Relaxed structures from a DFT study of an adlayer of atomic O on Al-terminated γ-TiAl(110)

They can include metastable forms and reference structures, such as a clean host or a free molecule. Learned potentials proposed many of the starting structures, and made any amorphous part.

A slab (Al48OTi36), relaxed in rev-vdW-DF2 with the first 48 atoms held:
85
Lattice="12.1905 0 0 -4.0635 11.2331 0 0 0 25" pbc="T T F"
Al 0 1.404 6
Al 4.064 1.404 6
Al 8.127 1.404 6
Al 0 4.212 6
Al 4.064 4.212 6
Al 8.127 4.212 6
Al 0 7.021 6
Al 4.064 7.021 6
Al 8.127 7.021 6
Al 0 9.829 6
Al 4.064 9.829 6
Al 8.127 9.829 6
Ti 2.032 0 7.404
Ti 6.095 0 7.404
Ti 10.159 0 7.404
Ti 2.032 2.808 7.404
Ti 6.095 2.808 7.404
Ti 10.159 2.808 7.404
Ti -2.032 5.617 7.404
Ti 2.032 5.617 7.404
Ti 6.095 5.617 7.404
Ti -2.032 8.425 7.404
Ti 2.032 8.425 7.404
Ti 6.095 8.425 7.404
Al 0 1.404 8.808
Al 4.064 1.404 8.808
Al 8.127 1.404 8.808
Al 0 4.212 8.808
Al 4.064 4.212 8.808
Al 8.127 4.212 8.808
Al 0 7.021 8.808
Al 4.064 7.021 8.808
Al 8.127 7.021 8.808
Al 0 9.829 8.808
Al 4.064 9.829 8.808
Al 8.127 9.829 8.808
Ti 2.032 0 10.212
Ti 6.095 0 10.212
Ti 10.159 0 10.212
Ti 2.032 2.808 10.212
Ti 6.095 2.808 10.212
Ti 10.159 2.808 10.212
Ti -2.032 5.617 10.212
Ti 2.032 5.617 10.212
Ti 6.095 5.617 10.212
Ti -2.032 8.425 10.212
Ti 2.032 8.425 10.212
Ti 6.095 8.425 10.212
Al -0.005 1.401 11.613
Al 8.131 1.408 11.613
Al 0.002 4.227 11.618
Al 8.129 4.236 11.624
Al 0.012 7.036 11.626
Al 4.052 7.005 11.626
Al 8.127 7.021 11.636
Al 4.061 9.814 11.619
Al 8.125 9.806 11.624
Al 4.064 1.404 11.677
Al 4.058 4.173 11.652
Al 0.006 9.868 11.652
Ti 10.16 2.879 12.966
Ti 2.038 5.59 13.031
Ti 6.054 5.585 13.048
Ti -1.997 5.654 13.045
Ti 6.061 8.387 13.045
Ti -1.99 8.457 13.048
Ti 2.026 8.451 13.031
Ti 6.094 11.163 12.966
Ti 1.918 0.012 13.106
Ti 6.211 0.026 13.103
Ti 1.916 2.782 13.102
Ti 6.21 2.796 13.107
Al 8.127 7.021 14.345
Al 4.064 1.404 14.352
O 10.159 1.404 14.416
Al 4.049 4.152 14.356
Al -0.007 4.26 14.363
Al 8.149 4.276 14.354
Al 4.039 6.986 14.367
Al 0.025 7.056 14.367
Al 4.07 9.782 14.364
Al 8.104 9.765 14.354
Al 0.015 9.89 14.355
Al -0.091 1.398 14.488
Al 8.22 1.41 14.489

A slab (Al48OTi36), relaxed in rev-vdW-DF2 with the first 48 atoms held:
85
Lattice="12.1905 0 0 -4.0635 11.2331 0 0 0 25" pbc="T T F"
Al 0 1.404 6
Al 4.064 1.404 6
Al 8.127 1.404 6
Al 0 4.212 6
Al 4.064 4.212 6
Al 8.127 4.212 6
Al 0 7.021 6
Al 4.064 7.021 6
Al 8.127 7.021 6
Al 0 9.829 6
Al 4.064 9.829 6
Al 8.127 9.829 6
Ti 2.032 0 7.404
Ti 6.095 0 7.404
Ti 10.159 0 7.404
Ti 2.032 2.808 7.404
Ti 6.095 2.808 7.404
Ti 10.159 2.808 7.404
Ti -2.032 5.617 7.404
Ti 2.032 5.617 7.404
Ti 6.095 5.617 7.404
Ti -2.032 8.425 7.404
Ti 2.032 8.425 7.404
Ti 6.095 8.425 7.404
Al 0 1.404 8.808
Al 4.064 1.404 8.808
Al 8.127 1.404 8.808
Al 0 4.212 8.808
Al 4.064 4.212 8.808
Al 8.127 4.212 8.808
Al 0 7.021 8.808
Al 4.064 7.021 8.808
Al 8.127 7.021 8.808
Al 0 9.829 8.808
Al 4.064 9.829 8.808
Al 8.127 9.829 8.808
Ti 2.032 0 10.212
Ti 6.095 0 10.212
Ti 10.159 0 10.212
Ti 2.032 2.808 10.212
Ti 6.095 2.808 10.212
Ti 10.159 2.808 10.212
Ti -2.032 5.617 10.212
Ti 2.032 5.617 10.212
Ti 6.095 5.617 10.212
Ti -2.032 8.425 10.212
Ti 2.032 8.425 10.212
Ti 6.095 8.425 10.212
Al 0.007 1.405 11.625
Al 4.064 1.414 11.634
Al 8.132 1.389 11.634
Al 0.002 4.212 11.627
Al 4.069 4.22 11.641
Al 8.134 4.21 11.624
Al -0.008 7.005 11.613
Al -0.009 9.848 11.614
Al 4.072 7.03 11.664
Al 8.12 7.045 11.652
Al 4.07 9.818 11.665
Al 8.121 9.806 11.652
Ti 2.029 0.007 13.03
Ti 2.022 2.815 13.047
Ti 6.123 2.802 13.035
Ti 10.166 2.806 13.025
Ti -2.034 5.622 13.026
Ti 6.14 5.614 13.008
Ti -1.974 8.427 13.038
Ti 1.909 8.426 12.976
Ti 6.143 11.228 13.011
Ti 2.022 5.624 13.055
Ti 2.021 11.225 13.054
Ti 6.026 8.425 13.338
Al 0.006 1.409 14.361
Al 4.062 1.414 14.355
Al 8.174 1.43 14.365
Al -0.014 4.213 14.355
Al 4.109 4.174 14.362
Al 8.145 4.213 14.36
Al 3.954 6.872 14.433
Al -0.007 7.007 14.37
Al 8.186 7.015 14.378
Al -0.01 9.847 14.373
Al 8.186 9.838 14.379
Al 3.942 9.972 14.437
O 4.731 8.425 14.921

A slab (Al48O3Ti36), relaxed in rev-vdW-DF2 with the first 48 atoms held:
87
Lattice="12.1905 0 0 -4.0635 11.2331 0 0 0 25" pbc="T T F"
Al 0 1.404 6
Al 4.064 1.404 6
Al 8.127 1.404 6
Al 0 4.212 6
Al 4.064 4.212 6
Al 8.127 4.212 6
Al 0 7.021 6
Al 4.064 7.021 6
Al 8.127 7.021 6
Al 0 9.829 6
Al 4.064 9.829 6
Al 8.127 9.829 6
Ti 2.032 0 7.404
Ti 6.095 0 7.404
Ti 10.159 0 7.404
Ti 2.032 2.808 7.404
Ti 6.095 2.808 7.404
Ti 10.159 2.808 7.404
Ti -2.032 5.617 7.404
Ti 2.032 5.617 7.404
Ti 6.095 5.617 7.404
Ti -2.032 8.425 7.404
Ti 2.032 8.425 7.404
Ti 6.095 8.425 7.404
Al 0 1.404 8.808
Al 4.064 1.404 8.808
Al 8.127 1.404 8.808
Al 0 4.212 8.808
Al 4.064 4.212 8.808
Al 8.127 4.212 8.808
Al 0 7.021 8.808
Al 4.064 7.021 8.808
Al 8.127 7.021 8.808
Al 0 9.829 8.808
Al 4.064 9.829 8.808
Al 8.127 9.829 8.808
Ti 2.032 0 10.212
Ti 6.095 0 10.212
Ti 10.159 0 10.212
Ti 2.032 2.808 10.212
Ti 6.095 2.808 10.212
Ti 10.159 2.808 10.212
Ti -2.032 5.617 10.212
Ti 2.032 5.617 10.212
Ti 6.095 5.617 10.212
Ti -2.032 8.425 10.212
Ti 2.032 8.425 10.212
Ti 6.095 8.425 10.212
Al 4.076 1.385 11.582
Al -0.013 4.195 11.626
Al 4.059 4.221 11.592
Al -0.01 7.02 11.628
Al 4.058 7.032 11.604
Al 8.116 6.992 11.645
Al 0.012 9.8 11.609
Al 4.073 9.869 11.643
Al -0.009 1.386 11.672
Al 8.143 1.436 11.694
Al 8.13 4.189 11.687
Al 8.106 9.841 11.659
Ti 2.107 2.747 12.921
Ti 2.045 5.645 12.936
Ti 6.06 0.029 13.013
Ti -1.977 5.581 13.044
Ti -2.075 8.423 13.041
Ti 2.056 8.429 13.012
Ti 6.052 8.405 12.981
Ti -1.898 11.204 12.993
Ti 5.925 2.829 13.091
Ti 5.98 5.591 13.083
Ti 10.147 0.022 13.319
Ti 10.326 2.817 13.338
Al 8.074 6.948 14.347
Al 4.045 7.058 14.344
Al 0.023 9.797 14.344
Al 4.064 1.356 14.378
Al 7.992 1.467 14.384
O 2.005 4.174 14.447
Al 8.077 4.203 14.364
Al -0.022 7.086 14.351
Al 8.19 9.681 14.417
Al 3.976 9.834 14.378
Al 3.958 4.22 14.496
Al 0.34 1.28 14.552
Al 0.136 4.431 14.565
O -0.535 2.806 14.924
O 7.298 11.2 14.914

A slab (Al48O3Ti36), relaxed in rev-vdW-DF2 with the first 48 atoms held:
87
Lattice="12.1905 0 0 -4.0635 11.2331 0 0 0 25" pbc="T T F"
Al 0 1.404 6
Al 4.064 1.404 6
Al 8.127 1.404 6
Al 0 4.212 6
Al 4.064 4.212 6
Al 8.127 4.212 6
Al 0 7.021 6
Al 4.064 7.021 6
Al 8.127 7.021 6
Al 0 9.829 6
Al 4.064 9.829 6
Al 8.127 9.829 6
Ti 2.032 0 7.404
Ti 6.095 0 7.404
Ti 10.159 0 7.404
Ti 2.032 2.808 7.404
Ti 6.095 2.808 7.404
Ti 10.159 2.808 7.404
Ti -2.032 5.617 7.404
Ti 2.032 5.617 7.404
Ti 6.095 5.617 7.404
Ti -2.032 8.425 7.404
Ti 2.032 8.425 7.404
Ti 6.095 8.425 7.404
Al 0 1.404 8.808
Al 4.064 1.404 8.808
Al 8.127 1.404 8.808
Al 0 4.212 8.808
Al 4.064 4.212 8.808
Al 8.127 4.212 8.808
Al 0 7.021 8.808
Al 4.064 7.021 8.808
Al 8.127 7.021 8.808
Al 0 9.829 8.808
Al 4.064 9.829 8.808
Al 8.127 9.829 8.808
Ti 2.032 0 10.212
Ti 6.095 0 10.212
Ti 10.159 0 10.212
Ti 2.032 2.808 10.212
Ti 6.095 2.808 10.212
Ti 10.159 2.808 10.212
Ti -2.032 5.617 10.212
Ti 2.032 5.617 10.212
Ti 6.095 5.617 10.212
Ti -2.032 8.425 10.212
Ti 2.032 8.425 10.212
Ti 6.095 8.425 10.212
Al 4.067 1.416 11.601
Al 8.13 1.43 11.601
Al -0.011 4.144 11.634
Al 4.064 4.213 11.607
Al 8.139 4.28 11.634
Al -0.003 6.995 11.601
Al 4.06 7.01 11.601
Al 0.005 9.828 11.601
Al 4.059 9.831 11.601
Al -0.008 1.363 11.689
Al 8.136 7.063 11.688
Al 8.127 9.829 11.71
Ti 6.103 0.033 12.868
Ti 2.025 8.394 12.868
Ti 6.125 2.926 12.966
Ti 2.001 5.497 12.967
Ti 2.125 2.738 13.1
Ti 10.041 2.8 13.094
Ti -1.915 5.624 13.093
Ti 6.004 5.688 13.099
Ti -1.823 8.433 13.17
Ti 5.895 8.454 13.171
Ti -1.831 11.205 13.172
Ti 5.887 11.226 13.171
Al -0.011 1.325 14.348
Al -0.004 4.072 14.342
Al 4.064 4.213 14.339
Al 8.132 4.352 14.343
Al 8.137 7.101 14.348
O 6.099 1.441 14.426
O 2.028 6.984 14.424
O 2.032 9.829 14.429
Al 8.128 9.829 14.356
Al 4.182 1.449 14.48
Al 8.017 1.481 14.491
Al 0.109 6.944 14.49
Al 3.947 6.977 14.478
Al 0.14 9.822 14.482
Al 3.925 9.836 14.483

A slab (Al48O3Ti36), relaxed in rev-vdW-DF2 with the first 48 atoms held:
87
Lattice="12.1905 0 0 -4.0635 11.2331 0 0 0 25" pbc="T T F"
Al 0 1.404 6
Al 4.064 1.404 6
Al 8.127 1.404 6
Al 0 4.212 6
Al 4.064 4.212 6
Al 8.127 4.212 6
Al 0 7.021 6
Al 4.064 7.021 6
Al 8.127 7.021 6
Al 0 9.829 6
Al 4.064 9.829 6
Al 8.127 9.829 6
Ti 2.032 0 7.404
Ti 6.095 0 7.404
Ti 10.159 0 7.404
Ti 2.032 2.808 7.404
Ti 6.095 2.808 7.404
Ti 10.159 2.808 7.404
Ti -2.032 5.617 7.404
Ti 2.032 5.617 7.404
Ti 6.095 5.617 7.404
Ti -2.032 8.425 7.404
Ti 2.032 8.425 7.404
Ti 6.095 8.425 7.404
Al 0 1.404 8.808
Al 4.064 1.404 8.808
Al 8.127 1.404 8.808
Al 0 4.212 8.808
Al 4.064 4.212 8.808
Al 8.127 4.212 8.808
Al 0 7.021 8.808
Al 4.064 7.021 8.808
Al 8.127 7.021 8.808
Al 0 9.829 8.808
Al 4.064 9.829 8.808
Al 8.127 9.829 8.808
Ti 2.032 0 10.212
Ti 6.095 0 10.212
Ti 10.159 0 10.212
Ti 2.032 2.808 10.212
Ti 6.095 2.808 10.212
Ti 10.159 2.808 10.212
Ti -2.032 5.617 10.212
Ti 2.032 5.617 10.212
Ti 6.095 5.617 10.212
Ti -2.032 8.425 10.212
Ti 2.032 8.425 10.212
Ti 6.095 8.425 10.212
Al -0.017 1.412 11.587
Al 4.086 4.168 11.644
Al 8.132 4.19 11.634
Al -0.003 4.254 11.613
Al 4.063 7.024 11.636
Al 8.128 7.007 11.593
Al 8.111 9.835 11.582
Al 4.075 1.385 11.676
Al 8.12 1.405 11.666
Al 0.027 7.055 11.66
Al 0.016 9.838 11.681
Al 4.053 9.826 11.662
Ti 1.881 0.001 13.046
Ti 10.198 0.011 12.973
Ti 1.897 2.784 12.99
Ti 10.202 2.848 12.991
Ti 2.098 5.574 13
Ti 6.14 5.584 12.957
Ti -2.045 5.68 13.031
Ti 6.14 8.408 12.969
Ti -2.178 8.46 13.002
Ti 6.143 2.792 13.301
Ti 2.088 8.416 13.299
Ti 2.123 11.223 13.316
Al 0.017 4.223 14.35
Al 8.096 7.014 14.345
Al -0.065 1.423 14.37
Al 8.336 1.425 14.404
Al 8.217 4.248 14.365
Al 4.004 4.313 14.393
Al -0.062 6.906 14.38
Al 4.221 6.999 14.37
Al 4.275 9.814 14.399
Al 8.051 9.828 14.367
Al 3.822 1.395 14.508
Al -0.226 9.819 14.5
O 0.868 11.228 14.841
O 4.876 2.798 14.878
O 0.824 8.414 14.876

A slab (Al48O3Ti36), relaxed in rev-vdW-DF2 with the first 48 atoms held:
87
Lattice="12.1905 0 0 -4.0635 11.2331 0 0 0 25" pbc="T T F"
Al 0 1.404 6
Al 4.064 1.404 6
Al 8.127 1.404 6
Al 0 4.212 6
Al 4.064 4.212 6
Al 8.127 4.212 6
Al 0 7.021 6
Al 4.064 7.021 6
Al 8.127 7.021 6
Al 0 9.829 6
Al 4.064 9.829 6
Al 8.127 9.829 6
Ti 2.032 0 7.404
Ti 6.095 0 7.404
Ti 10.159 0 7.404
Ti 2.032 2.808 7.404
Ti 6.095 2.808 7.404
Ti 10.159 2.808 7.404
Ti -2.032 5.617 7.404
Ti 2.032 5.617 7.404
Ti 6.095 5.617 7.404
Ti -2.032 8.425 7.404
Ti 2.032 8.425 7.404
Ti 6.095 8.425 7.404
Al 0 1.404 8.808
Al 4.064 1.404 8.808
Al 8.127 1.404 8.808
Al 0 4.212 8.808
Al 4.064 4.212 8.808
Al 8.127 4.212 8.808
Al 0 7.021 8.808
Al 4.064 7.021 8.808
Al 8.127 7.021 8.808
Al 0 9.829 8.808
Al 4.064 9.829 8.808
Al 8.127 9.829 8.808
Ti 2.032 0 10.212
Ti 6.095 0 10.212
Ti 10.159 0 10.212
Ti 2.032 2.808 10.212
Ti 6.095 2.808 10.212
Ti 10.159 2.808 10.212
Ti -2.032 5.617 10.212
Ti 2.032 5.617 10.212
Ti 6.095 5.617 10.212
Ti -2.032 8.425 10.212
Ti 2.032 8.425 10.212
Ti 6.095 8.425 10.212
Al 8.122 1.397 11.587
Al 4.069 1.451 11.623
Al -0.01 4.168 11.62
Al 8.141 4.243 11.59
Al -0.005 7.011 11.598
Al 4.063 6.969 11.633
Al 8.137 7.09 11.634
Al 0.009 9.829 11.594
Al 4.052 9.801 11.598
Al -0.004 1.358 11.669
Al 4.063 4.227 11.652
Al 8.128 9.854 11.688
Ti 6.093 0.031 12.877
Ti 10.082 2.687 13.006
Ti 6.189 2.923 12.998
Ti -2.036 5.691 12.951
Ti 2.032 8.31 12.954
Ti 2.015 2.779 13.136
Ti 1.885 5.547 13.093
Ti 6.245 5.659 13.107
Ti 5.969 8.436 13.101
Ti -1.899 8.491 13.09
Ti 2.244 0.018 13.16
Ti 5.87 11.198 13.182
Al -0.012 1.293 14.337
Al 4.062 4.264 14.319
Al 4.039 6.919 14.329
Al 8.168 7.158 14.341
Al 8.136 9.861 14.343
O 6.107 1.41 14.447
O 10.158 4.221 14.408
Al -0.015 6.999 14.354
O 2.022 9.816 14.403
Al 8.015 1.407 14.498
Al 4.185 1.485 14.474
Al -0.096 4.155 14.47
Al 8.229 4.284 14.481
Al 0.113 9.806 14.476
Al 3.933 9.756 14.487

A slab (Al48O6Ti36), relaxed in rev-vdW-DF2 with the first 48 atoms held:
90
Lattice="12.1905 0 0 -4.0635 11.2331 0 0 0 25" pbc="T T F"
Al 0 1.404 6
Al 4.064 1.404 6
Al 8.127 1.404 6
Al 0 4.212 6
Al 4.064 4.212 6
Al 8.127 4.212 6
Al 0 7.021 6
Al 4.064 7.021 6
Al 8.127 7.021 6
Al 0 9.829 6
Al 4.064 9.829 6
Al 8.127 9.829 6
Ti 2.032 0 7.404
Ti 6.095 0 7.404
Ti 10.159 0 7.404
Ti 2.032 2.808 7.404
Ti 6.095 2.808 7.404
Ti 10.159 2.808 7.404
Ti -2.032 5.617 7.404
Ti 2.032 5.617 7.404
Ti 6.095 5.617 7.404
Ti -2.032 8.425 7.404
Ti 2.032 8.425 7.404
Ti 6.095 8.425 7.404
Al 0 1.404 8.808
Al 4.064 1.404 8.808
Al 8.127 1.404 8.808
Al 0 4.212 8.808
Al 4.064 4.212 8.808
Al 8.127 4.212 8.808
Al 0 7.021 8.808
Al 4.064 7.021 8.808
Al 8.127 7.021 8.808
Al 0 9.829 8.808
Al 4.064 9.829 8.808
Al 8.127 9.829 8.808
Ti 2.032 0 10.212
Ti 6.095 0 10.212
Ti 10.159 0 10.212
Ti 2.032 2.808 10.212
Ti 6.095 2.808 10.212
Ti 10.159 2.808 10.212
Ti -2.032 5.617 10.212
Ti 2.032 5.617 10.212
Ti 6.095 5.617 10.212
Ti -2.032 8.425 10.212
Ti 2.032 8.425 10.212
Ti 6.095 8.425 10.212
Al 4.064 1.4 11.568
Al -0.002 4.198 11.623
Al 4.061 4.242 11.573
Al 0.01 6.995 11.593
Al 4.073 7.103 11.639
Al 0.004 9.807 11.575
Al -0.002 1.405 11.671
Al 8.125 1.399 11.728
Al 8.114 4.165 11.696
Al 8.101 6.974 11.664
Al 8.108 9.811 11.666
Al 4.073 9.869 11.711
Ti -1.956 11.203 12.845
Ti 2.113 2.832 12.85
Ti 2.077 5.713 12.937
Ti -1.977 8.328 12.889
Ti -1.967 5.552 13.036
Ti 5.943 5.588 13.042
Ti 5.862 0.014 13.149
Ti 5.842 2.787 13.145
Ti 1.912 8.48 13.084
Ti 10.316 0.025 13.282
Ti 10.335 2.811 13.314
Ti 6.205 8.398 13.259
Al 8.023 1.395 14.378
Al 8.017 4.097 14.362
O 2.023 4.222 14.431
Al 8.162 6.731 14.385
Al -0.036 7.036 14.353
Al 4.017 7.127 14.352
Al 3.987 9.888 14.371
Al 0.267 1.434 14.54
O 2.064 1.399 14.491
Al 3.954 1.406 14.512
Al 3.952 4.286 14.496
Al 8.35 9.738 14.521
O -2.028 9.763 14.47
Al -0.102 9.777 14.504
Al 0.168 4.454 14.553
O -0.552 2.902 15.031
O 7.493 8.293 14.981
O 7.563 11.214 15.046

A slab (Al48O6Ti36), relaxed in rev-vdW-DF2 with the first 48 atoms held:
90
Lattice="12.1905 0 0 -4.0635 11.2331 0 0 0 25" pbc="T T F"
Al 0 1.404 6
Al 4.064 1.404 6
Al 8.127 1.404 6
Al 0 4.212 6
Al 4.064 4.212 6
Al 8.127 4.212 6
Al 0 7.021 6
Al 4.064 7.021 6
Al 8.127 7.021 6
Al 0 9.829 6
Al 4.064 9.829 6
Al 8.127 9.829 6
Ti 2.032 0 7.404
Ti 6.095 0 7.404
Ti 10.159 0 7.404
Ti 2.032 2.808 7.404
Ti 6.095 2.808 7.404
Ti 10.159 2.808 7.404
Ti -2.032 5.617 7.404
Ti 2.032 5.617 7.404
Ti 6.095 5.617 7.404
Ti -2.032 8.425 7.404
Ti 2.032 8.425 7.404
Ti 6.095 8.425 7.404
Al 0 1.404 8.808
Al 4.064 1.404 8.808
Al 8.127 1.404 8.808
Al 0 4.212 8.808
Al 4.064 4.212 8.808
Al 8.127 4.212 8.808
Al 0 7.021 8.808
Al 4.064 7.021 8.808
Al 8.127 7.021 8.808
Al 0 9.829 8.808
Al 4.064 9.829 8.808
Al 8.127 9.829 8.808
Ti 2.032 0 10.212
Ti 6.095 0 10.212
Ti 10.159 0 10.212
Ti 2.032 2.808 10.212
Ti 6.095 2.808 10.212
Ti 10.159 2.808 10.212
Ti -2.032 5.617 10.212
Ti 2.032 5.617 10.212
Ti 6.095 5.617 10.212
Ti -2.032 8.425 10.212
Ti 2.032 8.425 10.212
Ti 6.095 8.425 10.212
Al 4.063 1.406 11.575
Al -0.002 4.19 11.624
Al 4.064 4.229 11.581
Al 0.005 7.012 11.585
Al 4.065 7.08 11.608
Al 0 9.823 11.579
Al 8.107 9.791 11.644
Al -0.009 1.392 11.671
Al 8.136 1.422 11.726
Al 8.125 4.19 11.717
Al 8.108 6.97 11.676
Al 4.075 9.903 11.672
Ti 2.093 2.809 12.851
Ti 2.066 5.676 12.851
Ti -1.986 11.175 12.859
Ti -1.972 8.314 12.962
Ti 1.995 8.564 12.995
Ti -1.872 5.584 13.107
Ti 5.884 5.616 13.139
Ti 6.055 8.428 13.093
Ti 5.879 0.047 13.164
Ti 5.864 2.817 13.161
Ti 10.361 2.817 13.317
Ti 6.301 11.214 13.312
Al 8.055 1.447 14.376
O 2.016 4.231 14.428
Al 8.081 4.18 14.368
Al 8.087 6.875 14.355
O 2.027 7.059 14.424
Al 4.042 9.964 14.352
O 2.073 1.391 14.487
Al 3.96 1.406 14.514
Al 3.928 4.254 14.483
Al 0.101 7.074 14.501
Al 3.956 7.125 14.466
O -2.051 9.81 14.451
Al -0.124 9.817 14.506
Al 0.278 1.369 14.574
Al 0.162 4.399 14.559
Al 8.277 9.527 14.584
O 7.597 11.116 15.031
O -0.52 2.841 15.067

A slab (Al48O6Ti36), relaxed in rev-vdW-DF2 with the first 48 atoms held:
90
Lattice="12.1905 0 0 -4.0635 11.2331 0 0 0 25" pbc="T T F"
Al 0 1.404 6
Al 4.064 1.404 6
Al 8.127 1.404 6
Al 0 4.212 6
Al 4.064 4.212 6
Al 8.127 4.212 6
Al 0 7.021 6
Al 4.064 7.021 6
Al 8.127 7.021 6
Al 0 9.829 6
Al 4.064 9.829 6
Al 8.127 9.829 6
Ti 2.032 0 7.404
Ti 6.095 0 7.404
Ti 10.159 0 7.404
Ti 2.032 2.808 7.404
Ti 6.095 2.808 7.404
Ti 10.159 2.808 7.404
Ti -2.032 5.617 7.404
Ti 2.032 5.617 7.404
Ti 6.095 5.617 7.404
Ti -2.032 8.425 7.404
Ti 2.032 8.425 7.404
Ti 6.095 8.425 7.404
Al 0 1.404 8.808
Al 4.064 1.404 8.808
Al 8.127 1.404 8.808
Al 0 4.212 8.808
Al 4.064 4.212 8.808
Al 8.127 4.212 8.808
Al 0 7.021 8.808
Al 4.064 7.021 8.808
Al 8.127 7.021 8.808
Al 0 9.829 8.808
Al 4.064 9.829 8.808
Al 8.127 9.829 8.808
Ti 2.032 0 10.212
Ti 6.095 0 10.212
Ti 10.159 0 10.212
Ti 2.032 2.808 10.212
Ti 6.095 2.808 10.212
Ti 10.159 2.808 10.212
Ti -2.032 5.617 10.212
Ti 2.032 5.617 10.212
Ti 6.095 5.617 10.212
Ti -2.032 8.425 10.212
Ti 2.032 8.425 10.212
Ti 6.095 8.425 10.212
Al 4.08 1.411 11.598
Al -0.016 4.191 11.649
Al 4.067 4.244 11.592
Al 8.124 4.179 11.644
Al 0.009 6.987 11.6
Al 8.109 7.027 11.626
Al 0.006 9.814 11.578
Al -0.041 1.411 11.673
Al 8.177 1.381 11.665
Al 4.062 7.071 11.656
Al 4.066 9.831 11.7
Al 8.105 9.832 11.667
Ti 2.087 0.015 12.847
Ti 2.123 2.857 12.913
Ti -1.957 8.392 12.893
Ti 6.029 2.812 13.035
Ti 2.049 5.636 13.034
Ti 6.051 5.613 12.98
Ti 10.124 5.627 12.96
Ti 1.88 8.43 13.12
Ti 1.9 11.156 13.095
Ti 10.149 2.826 13.276
Ti 6.213 8.383 13.263
Ti 6.133 11.205 13.266
Al 8.058 4.201 14.345
O 6.309 1.382 14.368
Al 4.055 4.237 14.365
Al 0.049 4.396 14.367
Al 8.211 6.808 14.404
Al -0.061 7.004 14.36
Al 4.03 7.024 14.357
Al 4.02 9.739 14.363
O 1.925 1.44 14.463
Al 8.157 1.371 14.502
Al 0.124 1.464 14.495
O -2.04 9.794 14.479
Al -0.105 9.837 14.541
Al 8.337 9.775 14.513
Al 3.842 1.447 14.679
O -0.73 2.905 14.982
O 7.471 8.332 14.985
O 7.495 11.215 15.028

A slab (Al48O6Ti36), relaxed in rev-vdW-DF2 with the first 48 atoms held:
90
Lattice="12.1905 0 0 -4.0635 11.2331 0 0 0 25" pbc="T T F"
Al 0 1.404 6
Al 4.064 1.404 6
Al 8.127 1.404 6
Al 0 4.212 6
Al 4.064 4.212 6
Al 8.127 4.212 6
Al 0 7.021 6
Al 4.064 7.021 6
Al 8.127 7.021 6
Al 0 9.829 6
Al 4.064 9.829 6
Al 8.127 9.829 6
Ti 2.032 0 7.404
Ti 6.095 0 7.404
Ti 10.159 0 7.404
Ti 2.032 2.808 7.404
Ti 6.095 2.808 7.404
Ti 10.159 2.808 7.404
Ti -2.032 5.617 7.404
Ti 2.032 5.617 7.404
Ti 6.095 5.617 7.404
Ti -2.032 8.425 7.404
Ti 2.032 8.425 7.404
Ti 6.095 8.425 7.404
Al 0 1.404 8.808
Al 4.064 1.404 8.808
Al 8.127 1.404 8.808
Al 0 4.212 8.808
Al 4.064 4.212 8.808
Al 8.127 4.212 8.808
Al 0 7.021 8.808
Al 4.064 7.021 8.808
Al 8.127 7.021 8.808
Al 0 9.829 8.808
Al 4.064 9.829 8.808
Al 8.127 9.829 8.808
Ti 2.032 0 10.212
Ti 6.095 0 10.212
Ti 10.159 0 10.212
Ti 2.032 2.808 10.212
Ti 6.095 2.808 10.212
Ti 10.159 2.808 10.212
Ti -2.032 5.617 10.212
Ti 2.032 5.617 10.212
Ti 6.095 5.617 10.212
Ti -2.032 8.425 10.212
Ti 2.032 8.425 10.212
Ti 6.095 8.425 10.212
Al 4.061 1.402 11.563
Al -0.017 4.191 11.617
Al 4.044 4.219 11.569
Al 0.011 7.002 11.591
Al 4.066 7.05 11.608
Al 0.026 9.808 11.56
Al -0.022 1.364 11.684
Al 8.138 1.444 11.689
Al 8.124 4.198 11.69
Al 8.097 7.021 11.683
Al 8.104 9.808 11.692
Al 4.089 9.874 11.671
Ti 2.078 2.742 12.852
Ti 2.04 5.641 12.907
Ti 2.028 8.436 12.93
Ti 6.017 0.117 12.998
Ti -1.956 5.632 13.042
Ti 5.932 5.565 13.036
Ti -1.862 8.419 13.042
Ti -1.863 11.13 12.951
Ti 5.843 2.823 13.158
Ti 10.106 0.012 13.331
Ti 10.323 2.834 13.265
Ti 5.966 8.408 13.328
Al 3.942 7.003 14.347
Al 8.036 1.529 14.363
O 2 4.155 14.414
Al 8.043 4.202 14.352
Al 8.151 6.849 14.374
Al 0.017 7.043 14.354
Al 0.212 1.389 14.494
O 2.026 1.354 14.519
Al 3.943 1.388 14.531
Al 3.913 4.229 14.485
Al 0.148 4.42 14.543
Al 8.342 9.678 14.48
Al 0.084 9.801 14.489
O 1.993 9.861 14.457
Al 3.898 9.88 14.535
O 7.233 8.34 14.893
O 7.449 11.169 14.918
O -0.575 2.869 15.014
